Relaxed surfaces of GaAl4Sb5 (R3m)

Miller indices refer to the conventional cell with roughly a = 4.3 Å, c = 53.2 Å. A slab's termination, or an adsorbate's site, needn't be the most stable one. Unless it was free, the lattice is the bulk crystal's, which may come from another functional.

A (11-20) slab (20 Al, 5 Ga and 25 Sb atoms), relaxed in r2SCAN+rVV10:
50
Lattice="7.5286 0 0 2.5095 17.7502 0 0 0 22.9733" pbc="T T F"
Sb 7.591 2.688 6.871
Sb 5.085 6.254 6.868
Sb 2.577 9.813 6.865
Sb 7.595 13.371 6.866
Sb 5.089 16.937 6.907
Ga 0.271 0.193 7.665
Al 5.301 3.742 7.659
Al 2.794 7.302 7.654
Al 7.813 10.859 7.653
Al 5.3 14.41 7.659
Al 1.115 3.44 9.225
Al 6.137 7.001 9.222
Al 3.625 10.552 9.224
Al 8.64 14.112 9.226
Sb 3.638 2.565 9.322
Sb 1.13 6.116 9.315
Sb 6.15 9.675 9.315
Sb 3.634 13.227 9.316
Sb 8.664 16.784 9.339
Ga 6.152 17.655 9.257
Sb 7.449 2.601 11.487
Al 4.916 3.471 11.487
Sb 4.945 6.155 11.487
Al 2.408 7.021 11.487
Sb 2.432 9.703 11.487
Al 7.426 10.577 11.487
Sb 7.448 13.26 11.487
Al 4.913 14.127 11.487
Sb 4.939 16.808 11.487
Ga 9.952 17.689 11.487
Sb 8.664 16.784 13.635
Sb 3.638 2.565 13.651
Al 1.115 3.44 13.749
Sb 1.13 6.116 13.659
Sb 6.15 9.675 13.659
Al 3.625 10.552 13.749
Sb 3.634 13.227 13.657
Al 8.64 14.112 13.748
Ga 6.152 17.655 13.717
Al 6.137 7.001 13.751
Ga 0.271 0.193 15.309
Al 5.301 3.742 15.314
Al 2.794 7.302 15.319
Al 7.813 10.859 15.32
Al 5.3 14.41 15.315
Sb 7.591 2.688 16.103
Sb 5.085 6.254 16.105
Sb 2.577 9.813 16.108
Sb 7.595 13.371 16.108
Sb 5.089 16.937 16.066

A (0 1 -1 20) slab (20 Al, 5 Ga and 25 Sb atoms), relaxed in r2SCAN+rVV10 with the first 10 atoms held:
50
Lattice="4.3467 0 0 0 30.7384 0 0 0 22.9999" pbc="T T F"
Ga 0 0.008 11.503
Sb 2.173 4.609 11.489
Al 0 6.145 11.487
Sb 2.173 10.759 11.493
Al 0 12.299 11.497
Sb 2.173 16.912 11.5
Al 0 18.451 11.503
Sb 2.173 23.065 11.507
Al 0 24.604 11.51
Sb 2.173 29.216 11.512
Sb 2.173 4.404 6.935
Sb 2.173 10.576 6.885
Sb 2.173 16.729 6.895
Sb 2.173 22.88 6.899
Sb 2.173 29.023 6.907
Ga 0 5.689 7.682
Al 0 11.844 7.672
Al 0 17.999 7.682
Al 0 24.151 7.684
Al 0 30.294 7.688
Al 2.173 9.278 9.233
Al 2.173 15.436 9.244
Al 2.173 21.59 9.25
Ga 2.173 3.12 9.279
Sb 0 7.725 9.33
Sb 0 13.883 9.337
Sb 0 20.038 9.346
Al 2.173 27.738 9.26
Sb 0 1.586 9.358
Sb 0 26.187 9.351
Sb 0 1.576 13.652
Al 2.173 3.125 13.737
Sb 0 7.724 13.652
Al 2.173 9.279 13.746
Sb 0 13.878 13.66
Sb 0 20.032 13.671
Sb 0 26.205 13.651
Ga 2.173 27.743 13.747
Al 2.173 15.431 13.753
Al 2.173 21.584 13.754
Al 0 5.683 15.313
Al 0 11.836 15.32
Al 0 17.987 15.327
Ga 0 24.182 15.309
Al 0 30.29 15.334
Sb 2.173 4.41 16.093
Sb 2.173 10.562 16.101
Sb 2.173 16.714 16.108
Sb 2.173 22.917 16.084
Sb 2.173 29.004 16.102

A (11-23) slab (20 Al, 5 Ga and 25 Sb atoms), relaxed in r2SCAN+rVV10 with the first 20 atoms held:
50
Lattice="7.5286 0 0 -1.2548 17.8828 0 0 0 24.9597" pbc="T T F"
Sb 6.274 9.426 10.483
Al 3.764 10.311 10.592
Sb 3.764 12.958 10.916
Al 1.255 13.843 11.024
Sb 1.255 16.489 11.348
Ga 6.274 17.357 11.454
Sb 0 2.101 11.776
Al 5.019 2.98 11.884
Sb 5.019 5.629 12.208
Al 2.51 6.515 12.316
Sb 2.51 9.162 12.641
Al 0 10.047 12.749
Sb 0 12.694 13.073
Al 5.019 13.579 13.181
Sb 5.019 16.224 13.505
Ga 2.51 17.093 13.612
Sb 3.764 1.837 13.933
Al 1.255 2.716 14.041
Sb 1.255 5.365 14.365
Al 6.274 6.251 14.474
Sb 0.305 2.68 7.248
Sb 5.243 6.267 7.634
Ga 0.904 0.208 8.148
Al 5.519 3.66 8.092
Sb 2.753 9.83 8.131
Al 2.946 7.223 8.547
Sb 0.285 13.38 8.53
Al 0.449 10.776 8.995
Sb 4.946 16.8 9.058
Ga 2.151 17.693 9.169
Al 5.474 14.217 9.36
Sb 3.767 2.404 9.61
Al 1.238 3.284 9.672
Sb 1.232 5.913 10.06
Al 6.23 6.771 10.079
Sb 6.244 8.907 14.789
Al 3.703 9.711 14.978
Sb 3.656 12.352 15.134
Al 1.207 13.397 15.378
Al 5.408 2.887 15.732
Sb 1.502 16.017 15.84
Ga 5.857 17.104 15.879
Al 2.862 6.433 16.161
Sb 0.185 1.757 16.342
Al 0.292 10.024 16.591
Sb 5.182 5.312 16.753
Al 5.192 13.555 16.872
Sb 2.586 8.83 17.25
Sb 4.026 15.902 17.516
Sb 0.001 12.467 17.612

A (10-11) slab (24 Al, 6 Ga and 30 Sb atoms), relaxed in r2SCAN+rVV10 with the first 20 atoms held:
60
Lattice="8.6933 0 0 -2.1733 17.7945 0 0 0 24.9814" pbc="T T F"
Sb 2.173 9.827 10.895
Sb 6.52 9.827 10.895
Al 2.173 7.167 11.083
Al 6.52 7.167 11.083
Sb 0 17.013 11.645
Sb 4.347 17.013 11.645
Al 0 14.354 11.833
Al 4.347 14.354 11.833
Sb 0 6.365 12.398
Sb 4.347 6.365 12.398
Al 0 3.703 12.586
Al 4.347 3.703 12.586
Sb 2.173 13.553 13.147
Sb 6.52 13.553 13.147
Al 2.173 10.893 13.335
Al 6.52 10.893 13.335
Sb 2.173 2.908 13.9
Sb 6.52 2.908 13.9
Ga 2.173 0.268 14.086
Ga 6.52 0.268 14.086
Sb 0.708 9.8 6.933
Sb 3.637 9.773 6.906
Sb 2.886 16.843 7.665
Sb 5.814 16.846 7.663
Al 0.139 7.433 7.809
Al 4.204 7.409 7.785
Sb 6.521 6.296 8.44
Sb 2.169 5.983 8.569
Al 2.312 14.458 8.555
Al 6.398 14.47 8.57
Al 6.524 3.753 9.229
Al 2.176 3.484 9.259
Sb 0.005 13.343 9.287
Sb 4.357 13.081 9.419
Al 4.304 10.414 9.493
Al 0.052 10.58 9.494
Sb -0.052 2.489 10.098
Sb 4.407 2.49 10.097
Ga 2.232 17.535 10.208
Ga 6.461 17.536 10.208
Sb 0.022 10.011 14.575
Sb 4.323 10.019 14.584
Al -0.001 7.308 14.985
Al 4.358 7.317 14.985
Sb 2.164 17.2 15.32
Sb 6.532 17.232 15.328
Al 2.184 14.52 15.681
Al 6.516 14.579 15.741
Sb 2.181 6.724 16.331
Al -0.876 11.808 16.306
Al 5.23 11.806 16.319
Al 2.173 4.05 16.382
Al 6.513 4.159 16.45
Sb 6.526 6.803 16.365
Ga 5.253 1.18 17.074
Ga 7.758 1.196 17.092
Sb 0.039 14.055 17.175
Sb 4.313 14.052 17.192
Sb 0.017 3.434 17.833
Sb 4.323 3.42 17.835
